Relaxed crystal structures

Y2MgTe4 (Pnma), relaxed in r2SCAN+rVV10:
{"group": "Pnma", "cell": {"a": 15.137, "b": 8.741, "c": 7.309}, "sites": [["Y", "4a", 0, 0, 0], ["Y", "4c", 0.26, 0.25, 0.0015], ["Mg", "4c", 0.0911, 0.25, 0.4039], ["Te", "4c", 0.0888, 0.25, 0.7778], ["Te", "4c", 0.4221, 0.25, 0.2509], ["Te", "8d", 0.1703, -0.0013, 0.2344]]}

Y2BeTe4 (Pnma), relaxed in r2SCAN+rVV10:
{"group": "Pnma", "cell": {"a": 14.93, "b": 8.699, "c": 6.918}, "sites": [["Y", "4a", 0, 0, 0], ["Y", "4c", 0.2575, 0.25, -0.0065], ["Be", "4c", 0.0856, 0.25, 0.395], ["Te", "4c", 0.0875, 0.25, 0.748], ["Te", "4c", 0.4302, 0.25, 0.232], ["Te", "8d", 0.165, 0.0213, 0.2619]]}

SrY2Te4 (I-42d), relaxed in r2SCAN+rVV10:
{"group": "I-42d", "cell": {"a": 9.521, "c": 9.489}, "sites": [["Sr", "4a", 0, 0, 0], ["Y", "8d", 0.3825, 0.25, 0.125], ["Te", "16e", 0.0722, 0.3255, 0.9364]]}

BaY2Te4 (I-42d), relaxed in r2SCAN+rVV10:
{"group": "I-42d", "cell": {"a": 10.021, "c": 9.939}, "sites": [["Ba", "4a", 0, 0, 0], ["Y", "8d", 0.4535, 0.25, 0.125], ["Te", "16e", 0.0399, 0.3205, 0.9215]]}

CaY2Te4 (Pnma), relaxed in r2SCAN+rVV10:
{"group": "Pnma", "cell": {"a": 15.301, "b": 8.811, "c": 7.668}, "sites": [["Ca", "4a", 0, 0, 0], ["Y", "4c", 0.2669, 0.25, -0.0153], ["Y", "4c", 0.1051, 0.25, 0.4196], ["Te", "4c", 0.091, 0.25, 0.7967], ["Te", "4c", 0.4281, 0.25, 0.2229], ["Te", "8d", 0.1795, -0.0036, 0.2162]]}

CaY2Te4 (P21/c), no spin, relaxed in r2SCAN+rVV10:
{"group": "P2_1/c", "cell": {"a": 8.62, "b": 7.65, "c": 15.076, "beta": 92.36}, "sites": [["Ca", "2a", 0, 0, 0], ["Ca", "2b", 0.5, 0, 0], ["Y", "4e", 0.2734, -0.0144, 0.2638], ["Y", "4e", 0.1312, 0.4652, 0.127], ["Te", "4e", 0.2758, 0.7971, 0.0894], ["Te", "4e", 0.1843, 0.158, 0.4386], ["Te", "4e", -0.0571, 0.1544, 0.1906], ["Te", "4e", 0.4425, 0.2753, 0.1701]]}

Y2MgPo4 (Pnma), relaxed in r2SCAN+rVV10:
{"group": "Pnma", "cell": {"a": 15.513, "b": 8.933, "c": 7.486}, "sites": [["Y", "4a", 0, 0, 0], ["Y", "4c", 0.257, 0.25, 0.0062], ["Mg", "4c", 0.0903, 0.25, 0.3978], ["Po", "4c", 0.0885, 0.25, 0.7751], ["Po", "4c", 0.4196, 0.25, 0.253], ["Po", "8d", 0.1707, -0.0061, 0.2334]]}
